Relaxed structures: P-3m1 BaMg2P2(10-11) on I-42d CuGaSe2(103)

3 cells of BaMg2P2(10-11) on 2 of CuGaSe2(103), with [01-1-1] along [3-1-1]; the film is strained by +4.7% and −2.8% in the plane and −0.1% along its normal. The learned potential PET-MAD placed the film on the substrate, for up to three pairs of terminations. DFT then relaxed up to 6 Å on each side of the interface, with the rest of the substrate held and the rest of the film rigid, and the same atoms of each slab alone.

The interface (21 Ba, 32 Cu, 32 Ga, 42 Mg, 42 P and 64 Se atoms), relaxed in r2SCAN+rVV10:
233
Lattice="2.7971 10.0444 0 -11.1886 0 0 0 0 60.48" pbc="T T F"
Se -7.136 0.865 6.507
Se -1.542 0.865 6.507
Se -4.217 7.05 7.351
Se 1.378 7.05 7.351
Ga -3.285 9.265 7.598
Ga 2.309 9.265 7.598
Se -9.804 3.21 8.259
Se -4.21 3.21 8.259
Ga -8.753 5.297 8.515
Ga -3.159 5.297 8.515
Cu -8.228 1.285 8.562
Cu -2.634 1.285 8.562
Se -6.982 9.44 9.075
Se -1.388 9.44 9.075
Cu -5.501 7.519 9.346
Cu 0.094 7.519 9.346
Se -6.881 5.599 9.92
Se -1.287 5.599 9.92
Ga -5.575 3.526 10.215
Ga 0.02 3.526 10.215
Se -7.036 1.66 10.63
Se -1.441 1.66 10.63
Ga -8.364 9.808 11.02
Ga -2.77 9.808 11.02
Se -4.203 7.875 11.366
Se 1.391 7.875 11.366
Cu -8.403 5.951 11.755
Cu -2.809 5.951 11.755
Se -9.768 4.018 12.167
Se -4.174 4.018 12.167
Cu -8.392 2.091 12.552
Cu -2.797 2.091 12.552
Se -9.79 0.182 12.948
Se -4.196 0.182 12.948
Ga -5.594 8.282 13.32
Ga 0 8.282 13.32
Se -7.014 6.355 13.704
Se -1.42 6.355 13.704
Ga -5.594 4.428 14.089
Ga 0 4.428 14.089
Se -6.993 2.483 14.461
Se -1.399 2.483 14.461
Cu -5.594 0.574 14.857
Cu 0 0.574 14.857
Se -4.174 8.691 15.242
Se 1.42 8.691 15.242
Cu -8.392 6.765 15.626
Cu -2.797 6.765 15.626
Se -9.79 4.856 16.022
Se -4.196 4.856 16.022
Ga -8.392 2.911 16.395
Ga -2.797 2.911 16.395
Se -9.812 0.984 16.779
Se -4.217 0.984 16.779
Ga -5.594 9.101 17.163
Ga 0 9.101 17.163
Se -6.993 7.157 17.536
Se -1.399 7.157 17.536
Cu -5.594 5.248 17.932
Cu 0 5.248 17.932
Se -6.971 3.321 18.316
Se -1.377 3.321 18.316
Cu -5.594 1.394 18.701
Cu 0 1.394 18.701
Se -4.196 9.53 19.097
Se 1.399 9.53 19.097
Ga -8.392 7.585 19.469
Ga -2.797 7.585 19.469
Se -4.217 5.658 19.854
Se 1.377 5.658 19.854
Ga -8.392 3.731 20.238
Ga -2.797 3.731 20.238
Se -9.79 1.786 20.61
Se -4.196 1.786 20.61
Cu -5.594 9.921 21.007
Cu 0 9.921 21.007
Se -6.971 7.995 21.391
Se -1.377 7.995 21.391
Cu -5.594 6.068 21.775
Cu 0 6.068 21.775
Se -6.993 4.159 22.171
Se -1.399 4.159 22.171
Ga -5.594 2.214 22.544
Ga 0 2.214 22.544
Se -7.015 0.287 22.928
Se -1.42 0.287 22.928
Ga -8.392 8.405 23.312
Ga -2.797 8.405 23.312
Se -4.196 6.46 23.685
Se 1.399 6.46 23.685
Cu -8.392 4.551 24.081
Cu -2.797 4.551 24.081
Se -9.768 2.624 24.465
Se -4.174 2.624 24.465
Cu -8.392 0.697 24.85
Cu -2.797 0.697 24.85
Se -6.993 8.832 25.246
Se -1.399 8.832 25.246
Ga 0.011 6.89 25.59
Ga -5.526 6.927 25.705
Se -7.009 5.012 25.995
Se -1.447 4.99 25.981
Ga -0.043 3.057 26.33
Ga -5.623 3.053 26.36
Se -6.921 1.03 26.683
Se -1.392 1.064 26.699
Cu -8.364 9.223 27.184
Cu -2.689 9.178 27.307
Se 1.407 7.319 27.544
Se -4.185 7.329 27.716
Cu -2.751 5.433 27.948
Cu -8.215 5.394 28.039
Se -9.707 3.481 28.126
Se -4.215 3.537 28.282
Ga -8.42 1.44 28.535
Ga -2.799 1.569 28.597
Ga -0.501 7.717 28.931
Se -6.923 9.513 29.098
Se -1.538 9.831 29.348
Cu -6.204 3.906 29.494
Cu -0.306 3.809 29.569
Se -1.407 5.815 29.903
Ga -5.455 7.578 29.925
Se -7.197 5.925 30.104
Se -1.356 1.908 30.413
Se -7.322 2.067 30.504
Cu -10.646 0.541 30.962
Cu -5.52 0.707 31.314
Mg -2.224 6.546 32.245
P -4.648 7.645 32.169
Mg -8.033 0.084 32.265
Mg 0.245 3.259 32.512
Ba -5.515 4.4 32.798
Ba -8.469 7.606 32.776
P -10.344 0.788 33.145
Ba -2.652 1.055 33.184
P -2.096 4.21 33.184
P -0.475 7.976 33.431
P -5.944 1.254 33.491
P -9.021 4.624 33.495
Mg -2.776 8.887 34.124
Mg -8.5 2.266 34.26
Mg -0.175 5.572 34.331
Mg -10.845 0.521 35.647
Mg -2.472 3.909 35.645
Mg -5.344 7.194 35.805
P -4.889 4.798 36.321
P -7.659 8.145 36.331
P -2.041 1.463 36.392
Ba -5.471 1.704 36.581
Ba -8.31 5.053 36.553
Ba 0.142 8.395 36.562
P -3.409 8.597 36.675
P -8.931 1.926 36.794
P -0.571 5.305 36.871
Mg -0.153 2.859 37.556
Mg -2.95 6.207 37.556
Mg -5.747 9.556 37.556
Mg -2.449 1.219 38.968
Mg -5.246 4.567 38.968
Mg -8.043 7.915 38.968
P -4.846 2.146 39.755
P -7.643 5.494 39.755
P 0.749 8.842 39.755
Ba -8.288 2.38 39.944
Ba 0.103 5.728 39.944
Ba -2.694 9.077 39.944
P -0.544 2.612 40.137
P -3.341 5.96 40.137
P -6.138 9.308 40.137
Mg -0.14 0.19 40.927
Mg -2.937 3.538 40.927
Mg -5.734 6.886 40.927
Mg -5.233 1.898 42.338
Mg -8.03 5.246 42.338
Mg 0.361 8.594 42.338
P -7.63 2.825 43.125
P 0.762 6.173 43.125
P -2.036 9.521 43.125
Ba 0.116 3.059 43.315
Ba -2.681 6.407 43.315
Ba -5.478 9.756 43.315
P -3.328 3.291 43.508
P -6.125 6.639 43.508
P 2.266 9.987 43.508
Mg -2.924 0.869 44.298
Mg -5.721 4.217 44.298
Mg -8.518 7.565 44.298
Mg -8.017 2.576 45.709
Mg 0.374 5.925 45.709
Mg -2.423 9.273 45.709
P -7.617 0.156 46.496
P 0.774 3.504 46.496
P -2.023 6.852 46.496
Ba -11.059 0.39 46.685
Ba -2.668 3.738 46.685
Ba -5.465 7.086 46.685
P -3.315 0.622 46.878
P -6.112 3.97 46.878
P -8.909 7.318 46.878
Mg -5.708 1.548 47.668
Mg -8.505 4.896 47.668
Mg -0.114 8.244 47.668
Mg 0.387 3.255 49.079
Mg -2.41 6.604 49.079
Mg -5.207 9.952 49.079
P -10.387 0.826 49.818
P -1.996 4.174 49.818
P -4.793 7.522 49.818
Ba -2.656 1.055 50.036
Ba -5.454 4.403 50.036
Ba -8.251 7.752 50.036
P -6.105 1.296 50.292
P -8.902 4.644 50.292
P -0.511 7.992 50.292
Mg -8.508 2.213 51.046
Mg -0.116 5.561 51.046
Mg -2.914 8.909 51.046
Mg -10.849 0.518 52.348
Mg -2.457 3.866 52.348
Mg -5.255 7.214 52.348
P -1.992 1.476 53.172
P -4.789 4.825 53.172
P -7.586 8.173 53.172
Ba -5.412 1.753 53.503
Ba -8.209 5.102 53.503
Ba 0.182 8.45 53.503
P -8.924 1.988 53.623
P -0.532 5.337 53.623
P -3.329 8.685 53.623
Mg -0.092 2.913 54.009
Mg -2.89 6.261 54.009
Mg -5.687 9.609 54.009

The strained slab of P-3m1 BaMg2P2(10-11) alone (21 Ba, 42 Mg and 42 P atoms), relaxed in r2SCAN+rVV10:
105
Lattice="2.7971 10.0444 0 -11.1886 0 0 0 0 34.56" pbc="T T F"
Mg 0.33 3.206 6.588
Mg -2.467 6.554 6.589
Mg -5.265 9.901 6.59
P -10.416 0.784 6.977
P -2.023 4.132 6.977
P -4.821 7.48 6.977
Ba -2.748 1.024 7.095
Ba -5.544 4.372 7.092
Ba -8.346 7.72 7.091
P -6.16 1.299 7.425
P -8.957 4.647 7.424
P -0.564 7.995 7.424
Mg -8.493 2.256 8.248
Mg -0.101 5.603 8.248
Mg -2.898 8.951 8.248
Mg -10.833 0.562 9.551
Mg -2.442 3.91 9.552
Mg -5.24 7.258 9.551
P -2.049 1.478 10.306
P -4.846 4.826 10.306
P -7.644 8.174 10.306
Ba -5.498 1.72 10.561
Ba -8.291 5.068 10.561
Ba 0.102 8.416 10.562
P -8.954 1.949 10.78
P -0.563 5.296 10.78
P -3.36 8.645 10.78
Mg -0.148 2.867 11.52
Mg -2.945 6.215 11.52
Mg -5.743 9.563 11.52
Mg -2.444 1.226 12.931
Mg -5.241 4.574 12.931
Mg -8.038 7.923 12.931
P -4.841 2.154 13.718
P -7.638 5.502 13.718
P 0.753 8.85 13.718
Ba -8.283 2.388 13.907
Ba 0.108 5.736 13.907
Ba -2.689 9.084 13.907
P -0.539 2.619 14.1
P -3.336 5.968 14.1
P -6.133 9.316 14.1
Mg -0.135 0.198 14.89
Mg -2.932 3.546 14.89
Mg -5.73 6.894 14.89
Mg -5.228 1.905 16.301
Mg -8.025 5.253 16.301
Mg 0.366 8.601 16.301
P -7.625 2.833 17.088
P 0.766 6.181 17.088
P -2.031 9.529 17.088
Ba 0.121 3.067 17.278
Ba -2.676 6.415 17.278
Ba -5.473 9.763 17.278
P -3.323 3.298 17.471
P -6.12 6.647 17.471
P 2.271 9.995 17.471
Mg -2.919 0.877 18.261
Mg -5.716 4.225 18.261
Mg -8.514 7.573 18.261
Mg -8.012 2.584 19.672
Mg 0.379 5.932 19.672
Mg -2.418 9.28 19.672
P -7.612 0.163 20.459
P 0.779 3.511 20.459
P -2.018 6.86 20.459
Ba -11.055 0.398 20.648
Ba -2.663 3.746 20.648
Ba -5.46 7.094 20.648
P -3.31 0.629 20.841
P -6.107 3.977 20.841
P -8.905 7.325 20.841
Mg -5.704 1.556 21.631
Mg -8.501 4.904 21.631
Mg -0.109 8.252 21.631
Mg 0.392 3.263 23.042
Mg -2.405 6.611 23.042
Mg -5.202 9.959 23.042
P -10.383 0.834 23.781
P -1.991 4.182 23.781
P -4.788 7.53 23.781
Ba -2.652 1.063 23.999
Ba -5.449 4.411 23.999
Ba -8.246 7.759 23.999
P -6.1 1.304 24.255
P -8.897 4.652 24.255
P -0.506 8 24.255
Mg -8.503 2.22 25.009
Mg -0.112 5.568 25.009
Mg -2.909 8.917 25.009
Mg -10.844 0.526 26.311
Mg -2.453 3.874 26.311
Mg -5.25 7.222 26.311
P -1.987 1.484 27.135
P -4.784 4.832 27.135
P -7.581 8.18 27.135
Ba -5.408 1.761 27.465
Ba -8.205 5.109 27.465
Ba 0.187 8.457 27.465
P -8.919 1.996 27.586
P -0.528 5.344 27.586
P -3.325 8.692 27.586
Mg -0.088 2.921 27.972
Mg -2.885 6.269 27.972
Mg -5.682 9.617 27.972

The interface (21 Ba, 32 Cu, 32 Ga, 42 Mg, 42 P and 64 Se atoms), relaxed in r2SCAN+rVV10:
233
Lattice="2.7971 10.0444 0 -11.1886 0 0 0 0 60.48" pbc="T T F"
Se -7.337 9.321 6.634
Se -1.743 9.321 6.634
Cu -8.539 0.664 7.345
Cu -2.945 0.664 7.345
Se -7.104 5.571 7.273
Se -1.509 5.571 7.273
Cu -6.064 7.651 7.741
Cu -0.469 7.651 7.741
Ga -6.026 3.937 8.443
Ga -0.432 3.937 8.443
Se -6.943 1.71 8.542
Se -1.349 1.71 8.542
Ga -8.316 9.735 8.746
Ga -2.721 9.735 8.746
Se -4.186 7.808 9.175
Se 1.408 7.808 9.175
Cu -8.156 5.923 9.388
Cu -2.562 5.923 9.388
Se -9.761 4.074 9.946
Se -4.166 4.074 9.946
Cu -8.474 2.082 10.379
Cu -2.88 2.082 10.379
Se -9.805 0.133 10.758
Se -4.21 0.133 10.758
Ga -5.566 8.256 11.104
Ga 0.028 8.256 11.104
Se -7.026 6.341 11.485
Se -1.431 6.341 11.485
Ga -5.594 4.428 11.889
Ga 0 4.428 11.889
Se -6.993 2.483 12.262
Se -1.399 2.483 12.262
Cu -5.594 0.574 12.658
Cu 0 0.574 12.658
Se -4.174 8.691 13.042
Se 1.42 8.691 13.042
Cu -8.392 6.765 13.427
Cu -2.797 6.765 13.427
Se -9.79 4.856 13.823
Se -4.196 4.856 13.823
Ga -8.392 2.911 14.195
Ga -2.797 2.911 14.195
Se -9.812 0.984 14.58
Se -4.217 0.984 14.58
Ga -5.594 9.101 14.964
Ga 0 9.101 14.964
Se -6.993 7.157 15.336
Se -1.399 7.157 15.336
Cu -5.594 5.248 15.733
Cu 0 5.248 15.733
Se -6.971 3.321 16.117
Se -1.377 3.321 16.117
Cu -5.594 1.394 16.501
Cu 0 1.394 16.501
Se -4.196 9.53 16.897
Se 1.399 9.53 16.897
Ga -8.392 7.585 17.27
Ga -2.797 7.585 17.27
Se -4.217 5.658 17.654
Se 1.377 5.658 17.654
Ga -8.392 3.731 18.038
Ga -2.797 3.731 18.038
Se -9.79 1.786 18.411
Se -4.196 1.786 18.411
Cu -5.594 9.921 18.807
Cu 0 9.921 18.807
Se -6.971 7.995 19.191
Se -1.377 7.995 19.191
Cu -5.594 6.068 19.576
Cu 0 6.068 19.576
Se -6.993 4.159 19.972
Se -1.399 4.159 19.972
Ga -5.594 2.214 20.344
Ga 0 2.214 20.344
Se -7.015 0.287 20.729
Se -1.42 0.287 20.729
Ga -8.392 8.405 21.113
Ga -2.797 8.405 21.113
Se -4.196 6.46 21.486
Se 1.399 6.46 21.486
Cu -8.392 4.551 21.882
Cu -2.797 4.551 21.882
Se -9.768 2.624 22.266
Se -4.174 2.624 22.266
Cu -8.392 0.697 22.65
Cu -2.797 0.697 22.65
Se -6.993 8.832 23.047
Se -1.399 8.832 23.047
Ga -5.594 6.888 23.419
Ga 0 6.888 23.419
Se -7.015 4.961 23.803
Se -1.42 4.961 23.803
Ga -5.594 3.034 24.188
Ga 0 3.034 24.188
Se -6.993 1.089 24.56
Se -1.399 1.089 24.56
Cu -8.392 9.225 24.956
Cu -2.797 9.225 24.956
Se -4.152 7.288 25.344
Se 1.426 7.308 25.347
Cu -2.793 5.364 25.723
Cu -8.371 5.392 25.799
Se -9.742 3.44 26.107
Se -4.167 3.448 26.106
Ga -2.751 1.524 26.542
Ga -8.286 1.54 26.61
Se -6.936 9.624 26.744
Se -1.469 9.684 26.852
Ga -0.026 7.826 27.24
Ga -5.566 7.749 27.276
Se -1.261 5.729 27.519
Se -6.82 5.658 27.61
Cu -5.514 3.664 28.074
Cu 0.154 3.851 28.086
Se -1.221 1.87 28.382
Se -7.021 1.956 28.625
Cu -8.43 9.868 28.592
Cu -2.961 9.976 28.744
Ga -8.817 5.94 28.806
Ga -3.029 5.975 29.035
Se 1.357 8.046 29.201
Se -4.236 7.994 29.31
Se -3.952 4.008 29.889
Se -9.895 4.335 30.136
Se -9.626 0.105 30.293
Ga -2.615 1.882 30.403
Se -4.271 0.254 30.535
Ga -8.754 2.213 30.719
Mg -5.375 7.779 32.213
Mg -2.72 4.508 32.348
Mg -10.908 0.774 32.376
P -1.976 2.002 32.69
Ba -5.564 2.093 32.867
Ba -0.017 8.753 32.859
P -5.051 5.344 33.006
Ba -8.296 5.538 32.999
P -8.927 2.361 33.145
P -7.782 8.5 33.123
P -0.798 5.809 33.301
P -3.54 9.115 33.394
Mg -0.213 3.459 33.949
Mg -3.15 6.749 34.192
Mg -5.818 9.893 34.204
Mg -2.577 1.648 35.486
Mg -5.383 5.025 35.506
Mg -8.21 8.31 35.584
P -4.938 2.577 36.186
P 0.603 9.289 36.214
P -7.792 5.886 36.28
Ba -8.35 2.815 36.439
Ba -0.045 6.178 36.42
Ba -2.783 9.521 36.446
P -0.644 3.031 36.523
P -3.482 6.408 36.728
P -6.295 9.775 36.714
Mg -0.271 0.626 37.425
Mg -3.068 3.975 37.425
Mg -5.865 7.323 37.425
Mg -5.364 2.334 38.836
Mg -8.161 5.682 38.836
Mg 0.231 9.03 38.836
P -7.761 3.261 39.623
P 0.631 6.609 39.623
P -2.166 9.958 39.623
Ba -8.406 0.148 39.813
Ba -0.015 3.496 39.813
Ba -2.812 6.844 39.813
P -0.662 0.379 40.006
P -3.459 3.727 40.006
P -6.256 7.075 40.006
Mg -3.055 1.305 40.796
Mg -5.852 4.654 40.796
Mg -8.649 8.002 40.796
Mg -8.148 3.013 42.207
Mg 0.244 6.361 42.207
Mg -2.554 9.709 42.207
P -7.748 0.592 42.994
P 0.644 3.94 42.994
P -2.154 7.288 42.994
Ba -0.002 0.827 43.184
Ba -2.799 4.175 43.184
Ba -5.596 7.523 43.184
P -3.446 1.058 43.376
P -6.243 4.406 43.376
P 2.148 7.754 43.376
Mg -5.839 1.984 44.166
Mg -8.636 5.332 44.166
Mg -0.245 8.681 44.166
Mg -8.135 0.344 45.577
Mg 0.257 3.692 45.577
Mg -2.541 7.04 45.577
P -10.532 1.271 46.364
P -2.14 4.619 46.364
P -4.938 7.967 46.364
Ba -2.786 1.506 46.554
Ba -5.583 4.854 46.554
Ba -8.38 8.202 46.554
P -6.23 1.737 46.747
P -9.027 5.085 46.747
P -0.636 8.433 46.747
Mg -8.623 2.663 47.537
Mg -0.232 6.011 47.537
Mg -3.029 9.36 47.537
Mg 0.27 1.023 48.948
Mg -2.528 4.371 48.948
Mg -5.325 7.719 48.948
P -2.114 1.941 49.686
P -4.911 5.289 49.686
P -7.708 8.637 49.686
Ba -5.571 2.171 49.905
Ba -8.369 5.519 49.905
Ba 0.023 8.867 49.905
P -9.02 2.411 50.161
P -0.628 5.759 50.161
P -3.426 9.108 50.161
Mg -0.234 3.328 50.915
Mg -3.031 6.676 50.915
Mg -5.829 10.024 50.915
Mg -2.575 1.633 52.217
Mg -5.372 4.982 52.217
Mg -8.17 8.33 52.217
P -4.907 2.592 53.041
P -7.704 5.94 53.041
P 0.688 9.288 53.041
Ba -8.327 2.869 53.371
Ba 0.064 6.217 53.371
Ba -2.733 9.565 53.371
P -0.65 3.104 53.492
P -3.447 6.452 53.492
P -6.245 9.8 53.492
Mg -0.21 0.68 53.878
Mg -3.008 4.028 53.878
Mg -5.805 7.376 53.878
